Relaxed point defects in AgGeCuZnTe4 (I-4)

Each is one defect in a periodic cell, named by the atoms that it adds and removes. Nearby atoms may have rearranged, and its site needn't be the most stable one. Unless it was free, the lattice is the bulk crystal's, which may come from another functional.

Te in place of one Cu atom (Ag6Cu5Ge6Te25Zn6, charge +1), loosely relaxed in r2SCAN+rVV10:
48
Lattice="3.0859 -9.2576 -5.9431 3.0859 9.2576 -5.9431 9.2576 -3.0859 5.9431" pbc="T T T"
Cu 6.104 -3.073 -8.975
Zn 9.257 -0.05 -8.872
Te 6.901 2.774 -8.195
Te 7.534 -1.526 -7.558
Te 4.662 -4.599 -7.534
Te 4.468 1.337 -7.395
Ge 6.189 -6.087 -6.042
Ag 9.196 -3.093 -6.023
Ge 6.068 -0.125 -5.904
Ag 9.478 2.842 -5.614
Te 4.764 -7.818 -4.628
Te 10.739 -1.432 -4.491
Te 7.679 -4.7 -4.397
Te 13.806 -4.725 -4.438
Te 7.559 1.391 -4.353
Te 4.621 4.769 -4.424
Te 4.55 -1.553 -4.34
Zn 12.18 -3.145 -3.149
Cu 9.233 -6.163 -3.017
Zn 6.267 -2.979 -3.019
Cu 3.076 0.023 -2.995
Cu 9.291 0.054 -3.039
Zn 6.128 3.138 -3.014
Te 10.654 -10.706 -1.641
Te 7.752 -7.703 -1.63
Te 10.676 -4.629 -1.578
Te 1.618 -1.536 -1.601
Te 7.882 -1.471 -1.581
Te 4.531 1.585 -1.604
Te 10.704 1.628 -1.648
Te 7.776 4.621 -1.618
Te 5.083 -4.209 -1.014
Ge 9.19 -9.216 -0.078
Ge 9.216 3.084 -0.076
Ag 12.17 6.141 -0.133
Ge 9.256 -3.066 -0.029
Ge 3.058 -2.945 0.05
Ag 6.162 0.01 -0.017
Ag 12.251 0.101 0.006
Ag 12.19 -6.261 0.055
Te 10.776 -1.613 1.544
Te 7.721 1.66 1.528
Te 10.728 -7.992 1.573
Te 4.633 -1.583 1.624
Te 7.844 -4.5 1.656
Zn 9.373 -6.218 2.887
Zn 9.257 0.032 2.915
Cu 6.173 -3.098 2.958

Te in place of one Zn atom (Ag6Cu6Ge6Te25Zn5, charge +1, atomic moments summing to 0.7 μB), relaxed in r2SCAN+rVV10:
48
Lattice="3.0859 -9.2576 -5.9431 3.0859 9.2576 -5.9431 9.2576 -3.0859 5.9431" pbc="T T T"
Zn 9.238 -0.027 -8.902
Cu 6.107 3.069 -8.857
Cu 5.939 -3.07 -8.834
Te 7.595 -1.634 -7.592
Te 4.629 -4.67 -7.407
Te 4.746 1.455 -7.439
Ge 6.229 -0.139 -5.965
Ag 3.095 -9.236 -5.917
Ge 6.122 -6.229 -5.905
Ag 9.123 -3.148 -5.908
Ge 12.318 -0.012 -5.916
Ag 3.048 -3.07 -5.821
Te 8.175 0.958 -4.569
Te 4.376 4.975 -4.507
Te 13.825 -4.722 -4.435
Te 10.892 -1.648 -4.413
Te 4.596 -7.631 -4.291
Te 7.615 -4.754 -4.318
Te 4.653 -1.416 -4.318
Te 6.658 3.304 -3.726
Cu 3.157 0.165 -2.955
Cu 9.231 -6.159 -2.945
Zn 12.384 -3.182 -2.887
Zn 6.135 -3.095 -2.926
Cu 9.489 -0.297 -2.803
Te 7.798 -7.748 -1.568
Te 1.654 -1.417 -1.634
Te 10.713 1.586 -1.627
Te 4.571 1.722 -1.578
Te 10.722 -10.742 -1.534
Te 4.447 -4.59 -1.532
Te 10.682 -4.635 -1.507
Te 7.768 -1.586 -1.493
Te 7.874 4.725 -1.507
Ag 12.317 -0.012 -0.061
Ag 6.143 -6.125 -0.002
Ge 9.257 -3.075 0.038
Ge 3.018 -2.959 -0.046
Ag 6.107 0.079 -0.032
Ge 9.232 2.999 0.012
Te 10.726 -7.828 1.631
Te 7.716 -4.511 1.579
Te 4.602 -1.604 1.556
Te 10.771 -1.586 1.57
Te 7.681 1.632 1.602
Zn 9.286 -6.082 2.969
Cu 6.209 -3.006 2.987
Zn 9.249 0.022 2.978

Te in place of one Ge atom (Ag6Cu6Ge5Te25Zn6, charge +1, atomic moments summing to 0.7 μB), loosely relaxed in r2SCAN+rVV10:
48
Lattice="3.0859 -9.2576 -5.9431 3.0859 9.2576 -5.9431 9.2576 -3.0859 5.9431" pbc="T T T"
Cu 6.133 -3.147 -9.021
Te 7.759 -1.666 -7.783
Te 4.61 1.632 -7.725
Te 4.718 -4.635 -7.508
Ag 9.24 -3.089 -5.981
Te 6.172 -0.051 -5.958
Ge 12.32 -0.015 -5.971
Ge 6.182 -6.139 -5.946
Ag 3.098 -3.09 -5.913
Ag 15.406 -3.057 -5.918
Te 4.66 -7.595 -4.406
Te 7.711 -4.703 -4.377
Te 13.843 -4.714 -4.4
Te 10.763 -1.434 -4.414
Te 4.661 4.684 -4.418
Te 7.806 1.59 -4.192
Te 4.494 -1.592 -4.108
Zn 6.251 -9.216 -3.088
Cu 3.091 -6.116 -3.06
Cu 9.251 -6.158 -2.963
Zn 12.255 -3.12 -3.047
Zn 12.331 3.091 -2.968
Zn 6.209 -3.161 -2.879
Cu 3.001 0.019 -2.868
Cu 9.294 0.011 -2.922
Zn 6.137 3.142 -2.889
Te 10.703 -10.777 -1.572
Te 7.796 -7.732 -1.578
Te 7.84 4.622 -1.554
Te 4.513 -4.66 -1.539
Te 10.719 -4.624 -1.546
Te 1.587 -1.589 -1.507
Te 7.839 -1.581 -1.544
Te 4.531 1.572 -1.535
Te 10.727 1.569 -1.529
Ag 6.206 -6.167 0.019
Ge 3.103 -3.097 0
Ge 9.291 -3.089 0.02
Ag 6.215 0.015 -0.01
Ag 12.344 -0.046 -0.006
Ge 9.244 3.074 0.007
Te 10.731 -7.793 1.537
Te 4.663 -1.654 1.527
Te 7.75 -4.521 1.573
Te 10.784 -1.622 1.596
Te 7.726 1.646 1.586
Cu 6.186 -3.083 2.967
Zn 9.251 0.015 2.983

Ag in place of one Te atom (Ag7Cu6Ge6Te23Zn6, charge +1), relaxed in r2SCAN+rVV10:
48
Lattice="3.0859 -9.2576 -5.9431 3.0859 9.2576 -5.9431 9.2576 -3.0859 5.9431" pbc="T T T"
Cu 6.202 -3.121 -8.89
Zn 9.272 -0.054 -8.908
Cu 5.917 3.288 -8.706
Te 4.734 1.443 -7.563
Te 4.77 -4.705 -7.488
Te 7.607 -1.497 -7.528
Ag 3.151 -3.07 -6.022
Ag 9.274 -3.089 -5.981
Ag 3.129 3.053 -5.969
Ge 6.2 0.019 -5.907
Ge 6.192 6.133 -5.928
Ge 5.967 -6.38 -5.797
Te 7.628 -4.76 -4.492
Te 4.655 -1.444 -4.391
Te 10.82 -1.435 -4.395
Te 4.659 4.691 -4.37
Te 13.901 -4.748 -4.332
Te 7.698 1.491 -4.346
Ag 4.453 -7.618 -4.131
Cu 9.216 -6.133 -3.061
Zn 6.222 -3.093 -3.05
Zn 12.294 -3.137 -3.016
Cu 3.124 0.012 -2.975
Cu 9.264 0.019 -2.98
Zn 6.145 3.074 -2.898
Te 10.774 -10.729 -1.568
Te 7.802 -7.724 -1.635
Te 4.597 -4.614 -1.596
Te 10.687 -4.638 -1.595
Te 7.822 -1.574 -1.6
Te 10.753 1.561 -1.587
Te 7.852 4.619 -1.585
Te 1.691 -1.537 -1.528
Te 4.494 1.571 -1.501
Ge 9.255 -9.254 -0.024
Ag 6.212 -6.188 0.013
Ge 9.283 -3.071 -0.03
Ag 6.21 0.006 -0.044
Ge 9.304 3.087 -0.03
Ag 12.278 6.117 -0.04
Te 10.802 -7.746 1.495
Te 4.628 -1.614 1.54
Te 7.751 1.669 1.528
Te 7.754 -4.508 1.55
Te 10.809 -1.64 1.556
Zn 9.304 0.063 2.92
Zn 9.283 -6.12 2.986
Cu 6.217 -3.041 2.971

Ag in place of one Te atom (Ag7Cu6Ge6Te23Zn6, charge -1), relaxed in r2SCAN+rVV10:
48
Lattice="3.0859 -9.2576 -5.9431 3.0859 9.2576 -5.9431 9.2576 -3.0859 5.9431" pbc="T T T"
Cu 6.19 -2.974 -9.012
Zn 8.937 0.053 -8.961
Cu 5.91 3.161 -8.634
Te 4.781 -4.573 -7.644
Te 7.637 -1.621 -7.42
Te 4.653 1.399 -7.417
Ag 3.183 -3.084 -6.007
Ge 5.896 -6.336 -5.937
Ag 9.347 -3.164 -5.906
Ge 6.219 -0.058 -5.893
Ag 3.084 3.084 -5.887
Te 7.631 -4.805 -4.505
Te 13.876 -4.625 -4.434
Te 10.829 -1.453 -4.353
Te 7.729 1.465 -4.375
Te 4.677 4.759 -4.386
Te 4.676 -1.484 -4.347
Ag 4.426 -7.518 -4.207
Cu 9.172 -6.174 -3.022
Zn 6.272 -3.152 -3.044
Zn 12.276 -3.153 -2.963
Cu 3.17 0.032 -2.98
Zn 6.188 3.102 -2.972
Cu 9.271 0.009 -2.945
Te 7.758 -7.844 -1.686
Te 10.802 -10.715 -1.565
Te 4.591 -4.652 -1.592
Te 10.658 -4.682 -1.567
Te 7.807 -1.584 -1.559
Te 4.561 1.629 -1.574
Te 10.776 1.573 -1.587
Te 7.884 4.629 -1.617
Te 1.741 -1.537 -1.535
Ge 9.254 -9.252 -0.017
Ag 6.267 -6.23 -0.034
Ge 3.177 -3.097 0.017
Ge 9.286 -3.089 -0.004
Ag 0.067 0.023 -0.047
Ag 6.124 -0.035 -0.027
Ge 9.297 3.095 -0.027
Te 10.886 -7.827 1.523
Te 7.701 1.664 1.498
Te 7.765 -4.543 1.567
Te 4.546 -1.558 1.638
Te 10.769 -1.64 1.611
Cu 6.235 -3.005 2.947
Zn 9.276 0.136 2.929
Zn 9.366 -6.148 2.971

Ag in place of one Te atom (Ag7Cu6Ge6Te23Zn6, charge -3), relaxed in r2SCAN+rVV10:
48
Lattice="3.0859 -9.2576 -5.9431 3.0859 9.2576 -5.9431 9.2576 -3.0859 5.9431" pbc="T T T"
Zn 8.655 -0.202 -9.388
Cu 6.131 -2.94 -9.021
Cu 5.741 3.215 -8.639
Te 4.739 -4.572 -7.648
Te 7.613 -1.624 -7.407
Te 4.603 1.385 -7.406
Ag 3.136 -3.097 -5.983
Ag 9.517 -3.031 -5.973
Ge 5.941 -6.253 -5.914
Ge 6.197 -0.054 -5.887
Ag 3.123 3.183 -5.868
Ag 9.437 2.949 -5.839
Ag 3.809 -8.83 -5.363
Te 7.835 -4.735 -4.657
Te 13.966 -4.539 -4.561
Te 4.71 4.838 -4.389
Te 4.665 -1.512 -4.313
Te 10.908 -1.373 -4.336
Te 7.672 1.473 -4.322
Ag 4.912 -7.056 -3.67
Zn 6.315 -3.27 -3.144
Cu 9.096 -6.249 -3.008
Zn 12.317 -3.202 -3.038
Cu 3.086 -0.008 -2.968
Zn 6.109 3.148 -2.952
Cu 9.244 -0.002 -2.931
Te 7.582 -7.897 -1.763
Te 4.813 -5.016 -1.841
Te 10.645 -4.7 -1.625
Te 7.764 -1.623 -1.589
Te 4.523 1.61 -1.572
Te 10.733 1.587 -1.562
Te 7.941 4.587 -1.631
Te 1.573 -1.378 -1.415
Te 11.017 -10.838 -1.264
Ge 3.293 -3.115 -0.164
Ge 9.277 -9.16 -0.092
Ge 9.3 -3.082 -0.041
Ag 6.082 -0.06 -0.005
Ge 9.285 3.071 0.063
Te 10.791 -1.611 1.548
Te 10.741 -7.661 1.612
Te 7.72 -4.445 1.557
Te 7.688 1.577 1.579
Te 4.586 -1.601 1.719
Zn 9.236 0.001 3.024
Zn 9.259 -5.984 3.078
Cu 6.352 -2.916 3.123

Ag in place of one Te atom (Ag7Cu6Ge6Te23Zn6, charge -2, atomic moments summing to 0.7 μB), relaxed in r2SCAN+rVV10:
48
Lattice="3.0859 -9.2576 -5.9431 3.0859 9.2576 -5.9431 9.2576 -3.0859 5.9431" pbc="T T T"
Zn 8.633 -0.181 -9.388
Cu 6.135 -2.922 -9.028
Cu 5.703 3.237 -8.657
Te 4.76 -4.56 -7.652
Te 7.623 -1.62 -7.404
Te 4.614 1.387 -7.422
Ag 3.178 -3.064 -6.005
Ag 9.492 -3.059 -5.971
Ge 5.946 -6.207 -5.887
Ge 6.21 -0.038 -5.893
Ag 3.098 3.111 -5.865
Ag 3.777 -8.881 -5.397
Te 7.826 -4.733 -4.587
Te 13.957 -4.546 -4.567
Te 7.7 1.494 -4.357
Te 4.663 4.775 -4.354
Te 4.673 -1.477 -4.32
Te 10.878 -1.389 -4.335
Ag 4.834 -7.037 -3.703
Zn 6.325 -3.194 -3.138
Cu 9.139 -6.235 -2.978
Zn 12.32 -3.197 -3.04
Cu 3.103 -0.007 -2.931
Cu 9.241 0.016 -2.941
Zn 6.136 3.119 -2.931
Te 4.721 -4.885 -1.843
Te 7.71 -7.951 -1.744
Te 10.665 -4.678 -1.609
Te 7.782 -1.593 -1.571
Te 10.754 1.565 -1.561
Te 7.937 4.586 -1.622
Te 4.515 1.623 -1.53
Te 1.661 -1.481 -1.414
Te 10.964 -10.796 -1.308
Ge 9.274 -9.199 -0.038
Ag 6.327 -6.294 -0.031
Ge 3.257 -3.181 -0.044
Ge 9.293 -3.085 -0.025
Ag 6.091 -0.05 -0.001
Ge 9.3 3.064 0.04
Te 10.767 -7.666 1.543
Te 7.714 -4.485 1.546
Te 10.774 -1.642 1.598
Te 7.7 1.607 1.561
Te 4.578 -1.598 1.705
Zn 9.241 0.041 3.007
Zn 9.271 -6.025 3.059
Cu 6.335 -2.938 3.092

Ag in place of one Zn atom (Ag7Cu6Ge6Te24Zn5, charge -1), relaxed in r2SCAN+rVV10:
48
Lattice="3.0859 -9.2576 -5.9431 3.0859 9.2576 -5.9431 9.2576 -3.0859 5.9431" pbc="T T T"
Ag 6.177 0.003 -11.873
Cu 6.168 -3.073 -8.932
Zn 9.256 -0.015 -8.909
Cu 6.136 3.1 -8.888
Te 4.746 -4.654 -7.503
Te 7.635 -1.559 -7.515
Te 4.728 1.496 -7.483
Ge 6.152 -6.235 -5.939
Ag 3.106 -3.086 -5.94
Ag 9.277 -3.073 -5.903
Ge 6.23 -0.013 -5.942
Ge 6.121 6.172 -5.944
Te 7.67 -4.732 -4.394
Te 13.874 -4.706 -4.352
Te 4.657 -1.431 -4.376
Te 10.863 -1.448 -4.356
Te 7.756 1.405 -4.421
Te 4.595 4.758 -4.425
Te 4.617 -7.621 -4.327
Cu 9.256 -6.166 -3.006
Zn 6.16 -3.097 -2.981
Zn 12.352 -3.1 -2.953
Cu 3.037 -0.01 -2.99
Cu 9.25 -0.04 -2.992
Zn 12.319 3.065 -2.955
Ag 6.185 3.082 -2.942
Te 10.749 -10.749 -1.577
Te 7.829 -7.747 -1.589
Te 4.518 -4.596 -1.554
Te 10.699 -4.621 -1.569
Te 1.603 -1.564 -1.587
Te 7.795 -1.576 -1.571
Te 10.663 1.558 -1.58
Te 4.463 1.493 -1.53
Te 7.872 4.681 -1.519
Ge 9.274 -9.259 -0.007
Ag 6.19 -6.177 -0.021
Ge 9.252 -3.091 -0.005
Ag 6.16 -0.014 0.019
Ag 12.326 0.013 -0.023
Ge 9.276 3.138 -0.01
Te 7.747 1.658 1.532
Te 10.776 -7.793 1.567
Te 7.731 -4.536 1.567
Te 4.592 -1.656 1.572
Te 10.769 -1.62 1.551
Cu 6.21 -3.055 2.978
Zn 9.274 0.049 2.952

Cu in place of one Te atom (Ag6Cu7Ge6Te23Zn6, charge -1), relaxed in r2SCAN+rVV10:
48
Lattice="3.0859 -9.2576 -5.9431 3.0859 9.2576 -5.9431 9.2576 -3.0859 5.9431" pbc="T T T"
Zn 8.583 0.036 -9.316
Cu 6.154 -2.94 -9.064
Cu 5.892 3.06 -8.797
Te 4.773 -4.558 -7.676
Te 7.619 -1.591 -7.457
Te 4.631 1.384 -7.452
Ag 3.178 -3.076 -6.019
Ag 9.428 -3.079 -5.996
Ge 5.954 -6.125 -5.872
Ge 6.18 -0.067 -5.906
Ag 3.064 3.053 -5.891
Ag 3.668 -9.013 -5.397
Te 13.895 -4.593 -4.557
Te 7.786 -4.698 -4.513
Te 10.845 -1.42 -4.36
Te 7.682 1.47 -4.391
Te 4.649 4.725 -4.385
Te 4.652 -1.487 -4.317
Cu 4.73 -7.077 -4.137
Zn 6.291 -3.154 -3.058
Cu 9.167 -6.216 -2.993
Zn 12.296 -3.193 -3.025
Cu 9.223 0 -2.968
Cu 3.108 -0.015 -2.91
Zn 6.119 3.059 -2.934
Te 7.735 -7.947 -1.788
Te 4.598 -4.761 -1.738
Te 10.659 -4.678 -1.591
Te 10.752 1.535 -1.595
Te 7.885 4.571 -1.643
Te 7.778 -1.571 -1.538
Te 4.47 1.631 -1.483
Te 10.901 -10.826 -1.389
Te 1.678 -1.547 -1.432
Ge 9.248 -9.26 -0.07
Ag 6.279 -6.298 -0.108
Ge 3.19 -3.193 -0.018
Ge 9.275 -3.101 -0.011
Ag 6.068 -0.053 0.03
Ge 9.285 3.048 -0.022
Te 10.829 -7.794 1.485
Te 7.72 -4.554 1.531
Te 7.713 1.618 1.541
Te 10.762 -1.673 1.618
Te 4.492 -1.613 1.67
Zn 9.313 -6.122 2.998
Cu 6.277 -2.991 3.016
Zn 9.238 0.038 2.997

Cu in place of one Te atom (Ag6Cu7Ge6Te23Zn6, charge -3), loosely relaxed in r2SCAN+rVV10:
48
Lattice="3.0859 -9.2576 -5.9431 3.0859 9.2576 -5.9431 9.2576 -3.0859 5.9431" pbc="T T T"
Zn 8.637 -0.023 -9.357
Cu 6.109 -2.958 -8.978
Cu 5.818 3.021 -8.847
Te 4.75 -4.587 -7.563
Te 7.604 -1.565 -7.445
Te 4.59 1.404 -7.406
Ag 9.546 -2.962 -6.069
Ag 3.134 -3.073 -5.943
Ge 6.171 -0.047 -5.884
Ag 9.393 2.982 -5.858
Ge 6.003 -6.217 -5.805
Ag 3.089 3.155 -5.836
Ag 3.769 -8.746 -5.315
Te 7.949 -4.69 -4.68
Te 13.941 -4.562 -4.531
Te 4.68 4.824 -4.369
Te 4.676 -1.508 -4.272
Te 10.884 -1.354 -4.349
Te 7.647 1.492 -4.329
Cu 4.95 -7.018 -3.841
Zn 6.363 -3.284 -3.184
Cu 9.151 -6.223 -3.005
Zn 12.303 -3.177 -3.031
Cu 3.079 -0.033 -2.896
Cu 9.211 0.009 -2.933
Zn 6.071 3.138 -2.93
Te 4.897 -5.195 -2.082
Te 7.617 -7.863 -1.765
Te 7.95 4.573 -1.655
Te 10.664 -4.682 -1.595
Te 7.751 -1.625 -1.577
Te 10.732 1.568 -1.56
Te 4.51 1.604 -1.513
Te 10.965 -10.825 -1.266
Te 1.582 -1.425 -1.341
Ge 3.318 -3.217 -0.176
Ge 9.257 -9.148 -0.088
Ge 9.289 -3.078 -0.022
Ag 6.075 -0.082 0.048
Ge 9.285 3.065 0.051
Te 10.743 -7.692 1.605
Te 7.703 -4.447 1.566
Te 10.79 -1.646 1.597
Te 7.716 1.566 1.593
Te 4.484 -1.591 1.714
Zn 9.27 -5.989 3.092
Cu 6.3 -2.88 3.085
Zn 9.265 0.001 3.063

Cu in place of one Te atom (Ag6Cu7Ge6Te23Zn6, charge -2, atomic moments summing to 0.7 μB), relaxed in r2SCAN+rVV10:
48
Lattice="3.0859 -9.2576 -5.9431 3.0859 9.2576 -5.9431 9.2576 -3.0859 5.9431" pbc="T T T"
Zn 8.642 -0.002 -9.411
Cu 6.13 -2.94 -8.959
Cu 5.771 3.057 -8.853
Te 4.785 -4.598 -7.559
Te 7.637 -1.533 -7.452
Te 4.602 1.405 -7.421
Ag 9.524 -2.978 -6.069
Ag 3.17 -3.059 -5.98
Ge 6.183 -0.034 -5.889
Ge 6.025 -6.167 -5.761
Ag 3.07 3.1 -5.842
Ag 3.725 -8.779 -5.331
Te 7.948 -4.665 -4.614
Te 13.945 -4.573 -4.518
Te 4.675 -1.484 -4.29
Te 10.861 -1.363 -4.348
Te 7.659 1.511 -4.349
Te 4.631 4.764 -4.33
Cu 4.864 -6.983 -3.871
Zn 6.355 -3.221 -3.159
Cu 9.192 -6.212 -2.996
Zn 12.304 -3.164 -3.037
Cu 3.08 -0.043 -2.872
Cu 9.204 0.023 -2.942
Zn 6.068 3.099 -2.899
Te 4.809 -5.086 -2.089
Te 7.729 -7.896 -1.75
Te 10.682 -4.662 -1.59
Te 7.765 -1.601 -1.558
Te 10.743 1.549 -1.559
Te 7.937 4.565 -1.644
Te 4.477 1.601 -1.459
Te 10.948 -10.794 -1.305
Te 1.645 -1.516 -1.346
Ge 3.274 -3.281 -0.072
Ge 9.262 -9.183 -0.049
Ag 6.284 -6.277 -0.019
Ge 9.284 -3.086 -0.015
Ag 6.086 -0.07 0.047
Ge 9.303 3.062 0.037
Te 10.755 -7.679 1.544
Te 7.695 -4.479 1.549
Te 10.781 -1.674 1.623
Te 7.735 1.589 1.576
Te 4.5 -1.606 1.7
Zn 9.281 0.024 3.034
Zn 9.265 -6.02 3.079
Cu 6.302 -2.908 3.078

Cu in place of one Ge atom (Ag6Cu7Ge5Te24Zn6, charge -3), relaxed in r2SCAN+rVV10:
48
Lattice="3.0859 -9.2576 -5.9431 3.0859 9.2576 -5.9431 9.2576 -3.0859 5.9431" pbc="T T T"
Ag 6.147 0.003 -11.811
Cu 6.255 -3.085 -8.914
Zn 9.217 -0.123 -8.879
Cu 6.072 3.103 -8.933
Te 4.736 -4.639 -7.519
Te 7.576 -1.479 -7.478
Te 4.781 1.48 -7.478
Ag 9.198 -3.068 -5.99
Cu 6.175 -0.009 -5.955
Ag 3.158 3.03 -5.977
Ge 6.174 -6.194 -5.943
Ag 3.13 -3.025 -5.929
Ge 12.31 0.006 -5.939
Ag 9.226 3.031 -5.872
Ge 6.187 6.12 -5.94
Te 7.665 -4.701 -4.368
Te 4.685 -1.387 -4.424
Te 10.768 -1.439 -4.395
Te 7.648 1.366 -4.423
Te 4.687 4.676 -4.364
Te 4.652 -7.603 -4.324
Te 13.855 -4.715 -4.281
Cu 9.235 -6.159 -2.97
Zn 6.048 -3.035 -3.029
Cu 3.08 -0.072 -2.973
Cu 9.248 0.061 -2.974
Zn 6.29 3.01 -3.032
Cu 9.252 6.173 -2.974
Zn 12.375 -2.937 -2.922
Zn 12.328 3.072 -2.939
Te 10.713 -10.776 -1.558
Te 7.782 -7.752 -1.592
Te 4.533 -4.654 -1.573
Te 10.716 -4.578 -1.595
Te 7.818 -1.586 -1.619
Te 4.523 1.567 -1.617
Te 1.611 -1.579 -1.506
Te 10.717 1.548 -1.509
Te 7.8 4.61 -1.547
Ag 6.202 0.016 -0.061
Ge 9.255 -3.084 -0.009
Ge 9.294 3.131 0.01
Te 10.761 -7.75 1.513
Te 4.641 -1.631 1.515
Te 7.733 -4.552 1.571
Te 10.791 -1.642 1.577
Te 7.734 1.653 1.555
Zn 9.273 0.008 2.962

Cu in place of one Ge atom (Ag6Cu7Ge5Te24Zn6, charge -2, atomic moments summing to 0.8 μB), relaxed in r2SCAN+rVV10:
48
Lattice="3.0859 -9.2576 -5.9431 3.0859 9.2576 -5.9431 9.2576 -3.0859 5.9431" pbc="T T T"
Ag 6.147 0.004 -11.817
Cu 6.246 -3.097 -8.924
Zn 9.207 -0.102 -8.88
Cu 6.082 3.1 -8.937
Te 4.735 -4.642 -7.515
Te 7.536 -1.464 -7.494
Te 4.81 1.459 -7.502
Ag 9.188 -3.051 -5.99
Ag 3.166 3.026 -5.978
Ge 6.184 -6.19 -5.95
Ag 3.122 -3.037 -5.936
Cu 6.174 -0.001 -5.921
Ge 12.321 0.006 -5.946
Ag 9.242 3.04 -5.891
Ge 6.186 6.139 -5.936
Te 7.661 -4.687 -4.371
Te 4.674 -1.403 -4.422
Te 10.776 -1.436 -4.393
Te 7.668 1.397 -4.42
Te 4.694 4.674 -4.367
Te 4.654 -7.595 -4.343
Te 13.857 -4.724 -4.301
Cu 9.232 -6.149 -2.979
Zn 6.041 -3.042 -3.004
Cu 3.077 -0.075 -2.968
Cu 9.251 0.055 -2.971
Zn 6.287 3.021 -3.006
Zn 12.368 -2.976 -2.923
Zn 12.333 3.076 -2.941
Te 10.716 -10.78 -1.563
Te 7.787 -7.748 -1.595
Te 4.525 -4.652 -1.56
Te 10.71 -4.586 -1.585
Te 7.817 -1.588 -1.618
Te 4.527 1.56 -1.617
Te 1.608 -1.574 -1.507
Te 10.723 1.545 -1.52
Te 7.801 4.623 -1.538
Ag 6.2 0.006 -0.058
Ge 9.252 -3.082 -0.005
Ge 9.282 3.112 0.019
Te 10.764 -7.757 1.52
Te 4.634 -1.623 1.536
Te 7.735 -4.549 1.569
Te 10.802 -1.648 1.568
Te 7.727 1.646 1.56
Cu 6.168 -3.087 2.967
Zn 9.277 0.006 2.963

Zn in place of one Te atom (Ag6Cu6Ge6Te23Zn7, charge -2), relaxed in r2SCAN+rVV10:
48
Lattice="3.0859 -9.2576 -5.9431 3.0859 9.2576 -5.9431 9.2576 -3.0859 5.9431" pbc="T T T"
Zn 8.697 -0.086 -9.318
Cu 6.11 -2.979 -9.005
Cu 5.722 3.092 -8.775
Te 4.726 -4.583 -7.598
Te 7.583 -1.586 -7.462
Te 4.559 1.374 -7.418
Ag 9.517 -2.988 -6.086
Ag 3.125 -3.083 -5.953
Ge 6.056 -6.144 -5.917
Ge 6.159 -0.055 -5.899
Ag 9.398 2.942 -5.919
Ag 3.084 3.155 -5.854
Ag 3.71 -8.972 -5.35
Te 7.928 -4.702 -4.661
Te 13.881 -4.599 -4.504
Te 7.633 1.494 -4.364
Te 4.678 4.835 -4.409
Te 4.649 -1.499 -4.291
Te 10.842 -1.38 -4.35
Zn 4.811 -7.1 -4.01
Zn 6.317 -3.278 -3.2
Cu 9.148 -6.247 -3.005
Zn 12.249 -3.194 -3.019
Cu 9.172 0.006 -2.956
Zn 6.06 3.147 -2.981
Cu 3.049 -0.024 -2.921
Te 4.866 -5.241 -2.129
Te 7.689 -7.93 -1.74
Te 7.923 4.57 -1.676
Te 10.632 -4.696 -1.585
Te 7.72 -1.635 -1.594
Te 10.705 1.546 -1.574
Te 4.502 1.607 -1.554
Te 1.609 -1.495 -1.388
Te 10.958 -10.839 -1.285
Ge 3.367 -3.241 -0.179
Ge 9.258 -9.216 -0.055
Ge 9.257 -3.082 -0.031
Ag 6.083 -0.056 0.022
Ge 9.265 3.06 0.009
Te 7.661 -4.459 1.534
Te 10.705 -7.688 1.576
Te 10.769 -1.647 1.573
Te 7.717 1.584 1.566
Te 4.51 -1.581 1.687
Zn 9.242 -0.012 3.027
Zn 9.208 -6.002 3.069
Cu 6.291 -2.89 3.076

Zn in place of one Te atom (Ag6Cu6Ge6Te23Zn7, charge -4), relaxed in r2SCAN+rVV10:
48
Lattice="3.0859 -9.2576 -5.9431 3.0859 9.2576 -5.9431 9.2576 -3.0859 5.9431" pbc="T T T"
Zn 8.539 -0.176 -9.455
Cu 5.981 2.566 -9.206
Cu 6.044 -3.05 -8.939
Te 4.718 -4.632 -7.464
Te 7.544 -1.588 -7.478
Te 4.609 1.4 -7.441
Ag 9.66 -2.813 -6.174
Ge 6.228 -6.13 -5.858
Ge 6.142 -0.052 -5.888
Ag 3.082 3.117 -5.868
Ag 3.078 -3.12 -5.808
Ag 3.56 -8.616 -5.196
Te 8.005 -4.488 -4.735
Te 13.874 -4.623 -4.463
Te 7.729 1.493 -4.44
Te 10.926 -1.352 -4.292
Te 4.638 4.788 -4.348
Te 4.668 -1.49 -4.234
Zn 5.228 -7.046 -3.871
Cu 9.099 -6.123 -3.109
Zn 6.329 -3.315 -3.14
Zn 12.231 -3.21 -2.956
Zn 6.142 3.104 -3.032
Cu 9.178 -0.014 -2.942
Cu 3.041 -0.034 -2.844
Te 7.332 -7.766 -2.225
Te 4.646 -5.052 -2.135
Te 7.938 4.545 -1.653
Te 4.591 1.6 -1.563
Te 10.719 1.551 -1.568
Te 10.626 -4.753 -1.527
Te 7.723 -1.632 -1.543
Te 10.875 -10.769 -1.222
Te 1.573 -1.384 -1.229
Ag 6.314 -6.205 -0.169
Ge 9.125 -8.917 -0.105
Ge 3.319 -3.218 -0.111
Ge 9.261 -3.109 0.009
Ag 6.071 -0.077 0.098
Ge 9.274 3.028 0.051
Te 7.726 -4.556 1.562
Te 10.776 -1.658 1.612
Te 7.722 1.586 1.638
Te 10.807 -7.808 1.767
Te 4.506 -1.612 1.769
Zn 9.389 -6.041 3.148
Cu 6.36 -2.963 3.114
Zn 9.242 -0.056 3.123
